Relaxed surfaces of Si3Ge (P-4m2)

Miller indices refer to the conventional cell with roughly a = 3.9 Å, c = 5.5 Å. A slab's termination, or an adsorbate's site, needn't be the most stable one. Unless it was free, the lattice is the bulk crystal's, which may come from another functional.

A (001) slab (6 Ge and 18 Si atoms), relaxed in r2SCAN+rVV10 with the first 8 atoms held:
24
Lattice="3.8767 0 0 0 7.7534 0 0 0 28.9502" pbc="T T F"
Si 1.938 0 12.432
Si 1.938 3.877 12.432
Si 0 0 13.777
Si 0 3.877 13.777
Si 0 1.938 15.121
Si 0 5.815 15.121
Ge 1.938 1.938 16.518
Ge 1.938 5.815 16.518
Si 1.938 3.362 6.898
Si 1.938 1.167 7.537
Si 0 3.779 8.221
Si 0 0.102 8.267
Si 0 5.801 9.504
Si 0 2.004 9.753
Ge 1.938 5.821 10.959
Ge 1.938 1.935 11.104
Si 1.938 7.748 17.858
Si 1.938 3.884 17.979
Si 0 0.076 19.16
Si 0 3.839 19.369
Si 0 5.89 20.604
Si 0 1.855 20.695
Ge 1.938 6.968 21.471
Ge 1.938 1.562 22.186

A (211) slab (7 Ge and 21 Si atoms), relaxed in r2SCAN+rVV10 with the first 12 atoms held:
28
Lattice="6.7146 0 0 -2.238 7.4233 0 0 0 24.2394" pbc="T T F"
Si 6.693 0.013 10.256
Si -1.098 3.699 10.272
Ge 3.357 3.037 10.677
Si 2.238 6.749 10.677
Si 3.379 0.999 11.925
Si 2.217 4.737 11.909
Ge 1.119 0.337 12.33
Si 0 4.049 12.33
Si -0.022 2.038 13.562
Si -1.098 5.723 13.578
Si 4.476 1.35 13.983
Ge 3.357 5.061 13.983
Ge 3.186 0.893 6.984
Si 4.271 6.071 6.986
Si 5.465 0.715 7.567
Si 2.529 4.869 7.829
Si 2.342 2.619 8.509
Si 1.071 6.475 8.604
Si 0.061 2.046 9.002
Ge -1.153 5.742 9.019
Si 2.299 6.774 15.249
Si 3.301 2.976 15.267
Si 0.091 6.045 15.636
Ge 0.981 2.42 15.732
Si 0.755 0.131 16.419
Si 4.535 4.333 16.707
Si 0.056 4.194 17.108
Ge 3.422 6.43 17.426

A (320) slab (20 Ge and 60 Si atoms), relaxed in r2SCAN+rVV10:
80
Lattice="10.9647 0 0 0 13.9777 0 0 0 24.6521" pbc="T T F"
Ge 8.888 3.077 7.297
Si 3.421 10.134 7.407
Si 0.563 6.839 7.75
Si 0.819 13.794 7.81
Ge 2.593 1.474 7.863
Si 6.006 5.799 7.939
Si 9.789 8.394 8.041
Si 6.224 12.882 7.963
Si 10.714 4.665 8.094
Si 1.604 11.587 8.094
Ge 7.631 7.543 8.538
Si 9.77 1.034 8.59
Ge 2.628 8.046 8.58
Si 4.674 0.573 8.692
Si 7.105 3.893 8.913
Si 5.182 10.931 8.918
Si 1.49 3.382 9.108
Si 10.821 10.339 9.141
Si 4.264 6.449 9.494
Ge 8.118 13.426 9.474
Si 9.879 6.473 9.698
Ge 2.504 13.478 9.775
Si 5.651 2.269 10.025
Si 6.645 9.258 9.962
Si 10.96 2.046 10.344
Si 1.349 9.002 10.367
Ge 2.811 4.788 10.55
Si 9.559 11.768 10.558
Ge 8.286 4.901 10.738
Si 4.07 11.869 10.746
Si 6.865 0.615 11.171
Si 5.453 7.63 11.169
Si 1.25 0.513 11.535
Si 0.078 7.435 11.503
Ge 8.204 10.152 11.637
Si 4.167 3.206 11.676
Si 9.626 3.244 11.825
Ge 2.738 10.225 11.83
Si 6.908 6.11 12.294
Si 5.4 13.077 12.296
Si 1.426 5.717 12.358
Si 10.882 12.729 12.356
Ge 8.22 1.603 12.822
Si 4.144 8.584 12.827
Ge 2.721 1.676 13.016
Si 9.649 8.622 12.976
Si 5.56 4.392 13.15
Si 6.732 11.314 13.117
Si 10.935 4.197 13.483
Si 1.383 11.212 13.481
Ge 2.803 6.927 13.914
Si 9.552 13.936 13.906
Si 4.076 0.06 14.094
Ge 8.293 7.039 14.102
Si 6.831 2.825 14.285
Si 5.478 9.781 14.308
Si 0.169 9.558 14.627
Si 1.163 2.569 14.69
Ge 7.986 12.327 14.877
Si 4.397 5.354 14.954
Si 9.747 5.378 15.158
Ge 2.636 12.379 15.178
Si 5.338 1.488 15.512
Si 6.973 8.445 15.544
Si 10.664 0.896 15.734
Si 1.623 7.934 15.739
Si 10.157 11.254 15.961
Ge 8.11 3.782 16.072
Ge 2.148 4.284 16.114
Si 4.287 10.794 16.062
Si 7.087 0.24 16.559
Si 4.307 3.433 16.611
Si 5.232 7.162 16.559
Si 0.524 6.028 16.713
Si 0.742 12.923 16.69
Ge 8.076 10.353 16.789
Si 6.301 12.011 16.842
Si 6.046 4.988 16.902
Si 8.903 1.693 17.245
Ge 3.406 8.75 17.355

A (203) slab (8 Ge and 24 Si atoms), relaxed in r2SCAN+rVV10 with the first 12 atoms held:
32
Lattice="3.8767 0 0 0 15.9839 0 0 0 24.8508" pbc="T T F"
Si 0 14.591 10.626
Ge 1.938 4.231 10.939
Si 1.938 1.862 11.252
Si 0 7.522 11.604
Si 0 5.189 11.955
Ge 1.938 10.812 12.269
Si 1.938 8.444 12.582
Si 0 14.103 12.934
Si 0 11.771 13.285
Ge 1.938 1.41 13.598
Si 1.938 15.025 13.912
Si 0 4.701 14.263
Ge 1.938 15.336 7.28
Si 0 0.726 7.875
Ge 1.938 6.857 8.027
Si 0 3.025 8.179
Si 1.938 4.36 8.528
Si 0 7.742 9.228
Si 0 10.116 9.318
Ge 1.938 13.83 9.44
Si 1.938 11.346 9.799
Si 0 0.978 10.271
Si 0 2.31 14.642
Ge 1.938 7.958 15.062
Si 1.938 5.432 15.401
Si 0 9.217 15.664
Si 0 11.614 15.675
Ge 1.938 15.033 16.325
Si 0 0.471 16.653
Si 1.938 12.53 16.748
Si 0 2.754 17.062
Si 1.938 4.07 17.446

A (102) slab (14 Ge and 42 Si atoms), relaxed in r2SCAN+rVV10 with the first 28 atoms held:
56
Lattice="3.8767 0 0 0 18.9918 0 0 0 29.5888" pbc="T T F"
Si 1.938 3.941 11.426
Ge 1.938 6.33 11.448
Si 1.938 13.437 11.426
Ge 1.938 15.826 11.448
Si 0 0 12.567
Si 0 7.137 12.588
Si 0 9.496 12.567
Si 0 16.633 12.588
Si 1.938 0.776 13.665
Ge 1.938 3.165 13.686
Si 1.938 10.272 13.665
Ge 1.938 12.661 13.686
Si 0 3.972 14.827
Si 0 6.33 14.805
Si 0 13.468 14.827
Si 0 15.826 14.805
Ge 1.938 0 15.924
Si 1.938 7.106 15.903
Ge 1.938 9.496 15.924
Si 1.938 16.602 15.903
Si 0 3.165 17.043
Si 0 12.661 17.043
Si 0 0.806 17.065
Si 0 10.302 17.065
Si 1.938 3.941 18.141
Si 1.938 13.437 18.141
Ge 1.938 6.33 18.162
Ge 1.938 15.826 18.162
Ge 1.938 11.7 7.185
Si 1.938 2.126 7.279
Si 0 3.376 7.947
Si 0 12.992 8.009
Si 0 5.659 8.526
Si 0 15.29 8.511
Ge 1.938 9.654 9.025
Ge 1.938 0.224 9.059
Si 1.938 6.972 9.063
Si 1.938 16.58 9.065
Si 0 3.178 10.346
Si 0 10.223 10.347
Si 0 0.786 10.369
Si 0 12.621 10.367
Si 0 0.067 19.284
Si 0 7.099 19.302
Si 0 9.503 19.264
Si 0 16.652 19.279
Ge 1.938 3.34 20.531
Si 1.938 10.035 20.519
Ge 1.938 12.729 20.528
Si 1.938 0.595 20.55
Si 0 4.74 21.083
Si 0 14.096 21.109
Si 0 16.381 21.647
Si 0 7.002 21.717
Si 1.938 8.276 22.293
Ge 1.938 17.701 22.405

A (101) slab (5 Ge and 15 Si atoms), relaxed in r2SCAN+rVV10 with the first 4 atoms held:
20
Lattice="3.8767 0 0 0 6.7146 0 0 0 27.3677" pbc="T T F"
Si 0 2.238 13.281
Ge 1.938 5.595 13.281
Si 0 0.021 14.087
Si 1.938 3.336 14.057
Ge 1.938 3.412 6.561
Si 0 6.639 7.532
Si 1.938 1.231 7.654
Si 0 4.332 7.716
Ge 1.938 1.099 10.118
Si 0 4.473 10.093
Si 0 2.258 10.918
Si 1.938 5.553 10.888
Ge 1.938 3.355 16.377
Si 0 6.703 16.539
Si 1.938 1.149 17.253
Si 0 4.409 17.282
Ge 1.938 1.974 19.527
Si 0 3.405 19.496
Si 0 5.579 20.285
Si 1.938 6.663 20.843

A (113) slab (14 Ge and 42 Si atoms), relaxed in r2SCAN+rVV10:
56
Lattice="5.4825 0 0 0 19.7673 0 0 0 24.5438" pbc="T T F"
Ge 4.905 18.377 7.067
Si 5.395 2.896 7.553
Si 2.985 12.701 7.639
Si 4.317 0.797 7.906
Ge 5.369 6.998 8.11
Si 2.111 10.628 8.334
Si 1.976 14.691 8.394
Ge 2.992 16.923 8.352
Si 4.383 4.815 8.489
Si 1.172 18.481 8.824
Si 3.787 8.907 8.89
Si 2.439 0.666 9.214
Si 5.477 10.499 9.321
Si 1.22 2.654 9.481
Si 4.319 12.536 9.561
Ge 2.507 4.624 9.908
Ge 0.135 14.524 9.919
Si 1.095 6.551 10.287
Si 4.14 16.35 10.415
Si 2.581 8.34 10.832
Si 5.469 18.235 10.818
Si 4.019 0.323 10.999
Si 1.327 10.262 11.26
Ge 5.329 2.279 11.403
Ge 2.836 12.164 11.489
Si 3.964 4.233 11.85
Si 1.438 14.066 11.895
Si 5.355 6.082 12.272
Si 2.767 15.966 12.272
Si 1.438 17.866 12.649
Si 3.964 7.931 12.694
Ge 2.836 0 13.054
Ge 5.329 9.885 13.141
Si 1.327 1.903 13.284
Si 4.019 11.841 13.544
Si 2.581 3.824 13.712
Si 5.469 13.696 13.726
Si 4.14 15.582 14.129
Si 1.095 5.613 14.257
Ge 2.507 7.54 14.636
Ge 0.135 17.408 14.625
Si 4.319 19.396 14.983
Si 1.22 9.51 15.063
Si 5.477 1.665 15.223
Si 2.439 11.498 15.33
Si 3.787 3.257 15.654
Si 1.172 13.45 15.72
Si 4.383 7.349 16.055
Si 1.976 17.241 16.149
Si 2.111 1.536 16.21
Ge 2.992 15.008 16.192
Ge 5.369 5.166 16.433
Si 4.317 11.367 16.638
Si 2.985 19.23 16.905
Si 5.395 9.268 16.99
Ge 4.905 13.554 17.477

A (211) slab (14 Ge and 42 Si atoms), relaxed in r2SCAN+rVV10 with the first 20 atoms held:
56
Lattice="7.7533 0 0 3.8764 12.8575 0 0 0 25.4713" pbc="T T F"
Si 7.735 5.828 11.504
Si 3.895 5.861 11.488
Si 5.833 12.29 11.488
Si 9.673 12.256 11.504
Si 1.938 1.753 11.909
Ge 5.815 1.753 11.909
Si 3.877 8.182 11.909
Ge 7.753 8.182 11.909
Si 7.772 2.355 13.141
Si 9.71 8.783 13.141
Si 3.858 2.321 13.157
Si 5.796 8.75 13.157
Ge 3.877 4.676 13.562
Si 7.753 4.676 13.562
Ge 5.815 11.104 13.562
Si 9.692 11.104 13.562
Si 1.92 5.243 14.81
Si 5.834 5.277 14.794
Si 3.858 11.672 14.81
Si 7.772 11.706 14.794
Ge 9.605 11.271 6.933
Si 5.836 11.53 7.796
Si 11.484 12.547 7.944
Ge 3.869 2.302 8.1
Si 7.851 12.638 8.142
Si 9.733 9.197 8.504
Si 4.996 6.847 8.559
Si 2.724 6.95 8.615
Ge 5.841 9.141 8.557
Si 7.742 1.793 9.006
Si 2.057 2.732 9.72
Si 5.696 2.803 9.698
Si 3.865 9.365 9.896
Si 7.828 9.363 9.869
Ge 1.941 5.209 10.178
Si 5.803 5.235 10.19
Si 7.742 11.659 10.294
Ge 3.883 11.817 10.271
Si 5.784 7.568 15.156
Ge 9.711 7.575 15.156
Si 3.85 1.24 15.325
Ge 7.75 1.257 15.268
Si 7.723 7.915 16.431
Si 3.892 7.81 16.525
Si 1.917 1.94 16.591
Si 5.767 1.964 16.568
Si 3.788 10.195 16.906
Ge 7.778 10.41 16.936
Si 2.016 4.392 16.984
Ge 5.667 4.412 17.054
Si 7.747 5.561 17.282
Si 5.673 11.35 17.548
Si 6.684 0.278 17.882
Si 3.798 5.715 18.025
Si 9.754 11.031 18.181
Ge 1.277 0.56 18.517

A (102) slab (14 Ge and 42 Si atoms), relaxed in r2SCAN+rVV10 with the first 24 atoms held:
56
Lattice="7.7534 0 0 0 9.4959 0 0 0 28.4482" pbc="T T F"
Si 0 0.806 11.448
Si 3.877 0.806 11.448
Si 0 3.165 11.426
Si 3.877 3.165 11.426
Si 1.938 3.941 12.524
Si 5.815 3.941 12.524
Ge 1.938 6.33 12.545
Ge 5.815 6.33 12.545
Si 0 0 13.665
Si 3.877 0 13.665
Si 0 7.137 13.686
Si 3.877 7.137 13.686
Si 1.938 0.776 14.762
Si 5.815 0.776 14.762
Ge 1.938 3.165 14.784
Ge 5.815 3.165 14.784
Si 0 3.972 15.924
Si 3.877 3.972 15.924
Si 0 6.33 15.903
Si 3.877 6.33 15.903
Ge 1.938 0 17.022
Ge 5.815 0 17.022
Si 1.938 7.106 17
Si 5.815 7.106 17
Si 7.693 0.021 6.774
Si 4.585 7.111 7.063
Si 6.862 7.544 7.526
Si 4.053 9.266 7.517
Ge 5.814 3.414 7.618
Si 1.903 0.626 7.967
Si 5.924 1.043 7.97
Ge 1.964 2.945 8.511
Si 4.024 3.923 9.176
Si 7.623 3.901 9.151
Si 0.029 6.253 9.218
Si 3.913 6.284 9.181
Ge 5.8 0.043 10.243
Si 1.969 7.097 10.248
Ge 1.936 0.002 10.332
Si 5.816 7.112 10.3
Si 3.877 0.825 18.132
Si 0 0.86 18.114
Si 0.001 3.223 18.131
Si 3.88 3.166 18.175
Si 1.927 3.886 19.312
Si 5.831 3.885 19.315
Ge 2.12 6.311 19.332
Ge 5.644 6.31 19.329
Si 0.006 7.188 19.812
Si 0.003 9.444 20.337
Si 3.88 9.491 20.348
Si 3.883 7.123 20.81
Si 1.904 1.167 20.92
Si 5.857 1.168 20.92
Ge 1.323 3.311 21.635
Ge 6.436 3.311 21.638

A (101) slab (10 Ge and 30 Si atoms), relaxed in r2SCAN+rVV10 with the first 16 atoms held:
40
Lattice="3.8767 0 0 0 13.4291 0 0 0 29.7569" pbc="T T F"
Si 0 2.238 12.504
Ge 1.938 5.595 12.504
Si 0 8.953 12.504
Ge 1.938 12.31 12.504
Si 0 0.021 13.311
Si 1.938 3.336 13.281
Si 0 6.736 13.311
Si 1.938 10.05 13.281
Si 0 0 15.67
Ge 1.938 3.357 15.67
Si 0 6.714 15.67
Ge 1.938 10.072 15.67
Si 1.938 1.097 16.446
Si 1.938 7.812 16.446
Si 0 4.498 16.476
Si 0 11.212 16.476
Si 1.938 1.758 6.862
Si 0 2.957 7.573
Ge 1.938 7.683 8.969
Ge 1.938 1.071 9.252
Si 0 4.4 9.377
Si 0 10.892 9.888
Si 1.938 5.531 10.088
Si 0 8.613 10.069
Si 1.938 12.184 10.069
Si 0 2.127 10.2
Ge 1.938 1.095 18.803
Si 0 4.463 18.827
Si 0 11.152 18.818
Ge 1.938 7.783 18.921
Si 1.938 12.246 19.624
Si 0 2.203 19.651
Si 1.938 5.47 19.718
Si 0 8.975 19.713
Si 0 1.167 21.939
Si 0 3.442 21.948
Si 1.938 10.85 21.918
Si 0 9.552 22.034
Ge 1.938 13.2 22.004
Ge 1.938 4.842 22.112

A (312) slab (10 Ge and 30 Si atoms), relaxed in r2SCAN+rVV10 with the first 16 atoms held:
40
Lattice="7.7533 0 0 -0.0002 9.4959 0 0 0 23.9935" pbc="T T F"
Si 0.019 0.807 10.307
Si 3.858 0.776 10.329
Si 0 3.165 10.318
Ge 3.877 3.165 10.318
Si 1.92 3.942 11.448
Si 5.834 3.972 11.426
Ge 1.938 6.331 11.437
Si 5.815 6.331 11.437
Si 3.895 7.137 12.546
Ge 0 0 12.556
Si 3.877 0 12.556
Si 7.735 7.107 12.567
Si 1.957 0.807 13.665
Si 5.796 0.776 13.686
Si 1.938 3.165 13.675
Ge 5.815 3.165 13.675
Si 5.936 3.27 6.752
Si 1.245 0.743 7.045
Si 6.733 1.282 7.526
Ge 1.837 2.941 7.486
Ge 0 6.519 7.659
Si 3.987 3.856 7.981
Si 7.67 4.165 8.106
Si 3.86 6.128 8.542
Si 1.838 7.116 9.134
Si 5.931 7.038 9.156
Ge 5.773 9.422 9.2
Si 1.928 9.481 9.202
Si 0.011 3.961 14.817
Si 3.828 3.991 14.808
Si 7.649 6.333 14.805
Ge 4.003 6.381 14.89
Si 1.902 7.333 15.45
Si 5.744 9.311 15.911
Ge 1.994 0.148 16.017
Si 5.898 6.994 16.246
Si 7.582 1.096 16.463
Si 4.792 2.72 16.494
Ge 7.11 3.303 17.109
Si 4.006 0.724 17.255

A (321) slab (20 Ge and 60 Si atoms), relaxed in r2SCAN+rVV10 with the first 28 atoms held:
80
Lattice="7.7533 0 0 3.8762 20.1438 0 0 0 24.4511" pbc="T T F"
Si 3.895 3.002 10.374
Si 7.735 2.966 10.384
Si 5.796 13.038 10.384
Si 9.71 13.074 10.374
Si 3.877 5.222 11.17
Ge 7.753 5.222 11.17
Ge 5.815 15.294 11.17
Si 9.691 15.294 11.17
Si 1.92 9.308 11.439
Si 5.833 9.344 11.429
Si 3.895 19.416 11.429
Si 7.734 19.38 11.439
Ge 3.877 1.492 12.226
Si 7.753 1.492 12.226
Si 5.815 11.564 12.226
Ge 9.691 11.564 12.226
Si 1.957 5.613 12.484
Si 5.796 5.578 12.494
Si 3.858 15.65 12.494
Si 7.772 15.685 12.484
Si 1.938 7.834 13.281
Ge 5.815 7.834 13.281
Ge 3.876 17.906 13.281
Si 7.753 17.906 13.281
Si 1.92 1.847 13.549
Si 5.834 1.883 13.539
Si 7.734 11.919 13.549
Si 3.895 11.955 13.539
Ge 7.797 19.262 6.808
Si 3.19 14.548 7.164
Si 5.095 4.016 7.389
Si 3.869 19.268 7.669
Si 2.012 6.432 7.835
Si 8.685 14.758 7.762
Si 2.814 4.291 7.911
Ge 3.873 16.793 8.008
Si 7.797 16.915 7.967
Si 2.07 0.071 8.192
Si 5.723 0.169 8.176
Ge 5.803 5.975 8.373
Si 7.047 10.558 8.39
Si 4.795 10.846 8.8
Si 3.853 13.004 8.945
Ge 1.907 2.4 9.003
Si 5.801 2.46 9.027
Ge 7.753 12.823 8.981
Si 7.884 6.698 9.259
Si 3.815 6.788 9.313
Si 5.87 16.786 9.325
Si 9.691 16.819 9.408
Ge 3.884 9.04 10.095
Si 7.722 8.958 10.062
Si 5.812 18.954 10.182
Ge 9.689 19.027 10.216
Ge 1.951 4.101 14.322
Si 5.826 4.069 14.277
Si 3.911 14.129 14.347
Ge 7.747 14.234 14.361
Si 7.748 7.974 14.677
Si 3.87 8.084 14.675
Si 5.803 18.361 14.705
Si 9.668 18.429 14.666
Si 7.677 10.249 15.372
Si 2.054 0.568 15.494
Ge 3.961 10.435 15.473
Ge 5.734 0.597 15.581
Si 3.908 3.991 15.713
Si 7.721 4.138 15.653
Si 9.745 14.535 15.67
Si 5.743 14.708 15.714
Si 4.79 6.163 15.886
Si 10.686 16.707 15.891
Si 7.804 1.704 16.011
Si 9.584 11.217 16.246
Ge 7.129 6.431 16.635
Ge 5.244 16.931 16.652
Si 3.848 1.646 16.758
Si 6.689 12.868 16.795
Si 5.92 10.723 16.878
Ge 9.038 13.102 17.547
